Relaxed structures: SrPt2In3

Films of SrPt2In3 with (110) faces were cut to different thicknesses. Each has the bulk's composition, and bare surfaces. Indices refer to the conventional cell of the ordered crystal (Cmcm). The in-plane lattice was held at the bulk's, and all atoms relaxed.

SrPt2In3 (Cmcm), relaxed in PBEsol:
{"group": "Cmcm", "cell": {"a": 10.149, "b": 8.983, "c": 5.761}, "sites": [["In", "4c", 0, 0.4847, 0.25], ["In", "8g", 0.1653, 0.2319, 0.75], ["Pt", "8e", 0.2304, 0.5, 0], ["Sr", "4c", 0, 0.121, 0.25]]}

The (110) surface of SrPt2In3 (Cmcm), 6.7 Å film, relaxed in r2SCAN:
12
Lattice="5.8105 0 0 0 6.8638 0 0 0 18.8654" pbc="T T F"
Sr 4.358 6.642 6.524
In 1.453 2.77 6.785
Pt 0.039 4.692 8.236
Pt 2.866 4.692 8.236
In 4.358 2.492 8.549
In 1.453 0.157 8.61
In 1.453 3.496 10.316
In 4.358 5.831 10.256
Pt 2.944 1.296 10.629
Pt 5.771 1.296 10.629
In 4.358 3.218 12.08
Sr 1.453 6.21 12.341

The (110) surface of SrPt2In3 (Cmcm), 6.7 Å film, relaxed in PBEsol:
12
Lattice="5.7614 0 0 0 6.7769 0 0 0 18.8654" pbc="T T F"
Sr 4.321 6.598 6.522
In 1.44 2.683 6.829
Pt 0.023 4.636 8.192
Pt 2.857 4.636 8.192
In 1.44 0.148 8.631
In 4.321 2.435 8.592
In 4.321 5.764 10.235
In 1.44 3.477 10.274
Pt 2.904 1.276 10.674
Pt 5.738 1.276 10.674
In 4.321 3.229 12.037
Sr 1.44 6.091 12.343

The (110) surface of SrPt2In3 (Cmcm), 13.5 Å film, relaxed in r2SCAN:
24
Lattice="5.8105 0 0 0 6.8638 0 0 0 25.5995" pbc="T T F"
Sr 4.358 6.783 6.534
In 1.453 2.875 6.585
Pt 2.906 4.687 8.176
Pt 5.81 4.687 8.176
In 1.453 0.103 8.662
In 4.358 2.451 8.835
In 1.453 3.039 9.769
In 4.358 5.832 10.209
Pt 2.942 1.208 11.007
Pt 5.774 1.208 11.007
Sr 1.453 5.341 12.006
In 4.358 3.325 12.265
In 1.453 1.787 13.335
Sr 4.358 6.635 13.594
Pt 0.037 3.904 14.592
Pt 2.868 3.904 14.592
In 1.453 6.144 15.391
In 4.358 2.073 15.83
In 1.453 2.662 16.765
In 4.358 5.009 16.937
Pt 0.001 0.425 17.424
Pt 2.905 0.425 17.424
In 4.358 2.238 19.015
Sr 1.453 5.193 19.065

The (110) surface of SrPt2In3 (Cmcm), 13.5 Å film, relaxed in PBEsol:
24
Lattice="5.7614 0 0 0 6.7769 0 0 0 25.5995" pbc="T T F"
Sr 4.321 6.675 6.558
In 1.44 2.692 6.687
Pt 2.883 4.585 8.148
Pt 5.759 4.585 8.148
In 1.44 0.069 8.711
In 4.321 2.365 8.846
In 1.44 3.056 9.853
In 4.321 5.697 10.204
Pt 2.909 1.159 11.008
Pt 5.733 1.159 11.008
Sr 1.44 5.286 12.067
In 4.321 3.276 12.25
In 1.44 1.771 13.35
Sr 4.321 6.538 13.533
Pt 0.028 3.889 14.592
Pt 2.852 3.889 14.592
In 1.44 6.127 15.395
In 4.321 1.991 15.747
In 1.44 2.682 16.753
In 4.321 4.979 16.889
Pt 0.002 0.463 17.451
Pt 2.879 0.463 17.451
In 4.321 2.356 18.912
Sr 1.44 5.149 19.041

The (110) surface of SrPt2In3 (Cmcm), 20.2 Å film, relaxed in r2SCAN:
36
Lattice="5.8105 0 0 0 6.8638 0 0 0 32.3337" pbc="T T F"
Sr 4.358 0.008 6.537
In 1.453 2.799 6.729
Pt 0.02 4.773 8.119
Pt 2.885 4.773 8.119
In 1.453 0.167 8.684
In 4.358 2.572 8.741
In 1.453 3.249 9.868
In 4.358 5.836 10.2
Pt 2.976 1.268 10.872
Pt 5.74 1.268 10.872
In 4.358 3.501 12.166
Sr 1.453 5.555 12.152
In 1.453 2.095 12.988
Sr 4.358 0.235 13.766
Pt 2.953 3.902 14.56
Pt 5.763 3.902 14.56
In 1.453 5.925 15.583
In 1.453 1.93 15.883
In 4.358 2.307 16.451
In 4.358 5.175 16.751
Pt 0.048 0.335 17.773
Pt 2.857 0.335 17.773
Sr 1.453 4.001 18.568
In 4.358 2.141 19.346
In 1.453 0.735 20.168
Sr 4.358 5.545 20.181
Pt 0.07 2.969 21.462
Pt 2.835 2.969 21.462
In 1.453 5.264 22.134
In 4.358 0.987 22.466
In 1.453 1.665 23.593
In 4.358 4.069 23.649
Pt 2.925 6.328 24.215
Pt 5.791 6.328 24.215
In 4.358 1.437 25.605
Sr 1.453 4.228 25.797

The (110) surface of SrPt2In3 (Cmcm), 20.2 Å film, relaxed in PBEsol:
36
Lattice="5.7614 0 0 0 6.7769 0 0 0 32.3337" pbc="T T F"
Sr 4.321 6.723 6.568
In 1.44 2.646 6.79
Pt 0.013 4.636 8.114
Pt 2.868 4.636 8.114
In 1.44 0.099 8.721
In 4.321 2.442 8.784
In 1.44 3.178 9.913
In 4.321 5.684 10.208
Pt 2.94 1.184 10.913
Pt 5.702 1.184 10.913
In 4.321 3.387 12.17
Sr 1.44 5.424 12.172
In 1.44 1.98 13.052
Sr 4.321 0.144 13.746
Pt 2.927 3.851 14.552
Pt 5.715 3.851 14.552
In 1.44 5.882 15.564
In 1.44 1.966 15.957
In 4.321 2.217 16.377
In 4.321 5.078 16.77
Pt 0.047 0.332 17.782
Pt 2.834 0.332 17.782
Sr 1.44 4.039 18.588
In 4.321 2.202 19.282
In 1.44 0.796 20.164
Sr 4.321 5.536 20.162
Pt 0.059 2.999 21.421
Pt 2.822 2.999 21.421
In 1.44 5.275 22.126
In 4.321 1.004 22.421
In 1.44 1.74 23.55
In 4.321 4.084 23.612
Pt 2.894 6.324 24.22
Pt 5.748 6.324 24.22
In 4.321 1.537 25.544
Sr 1.44 4.237 25.766
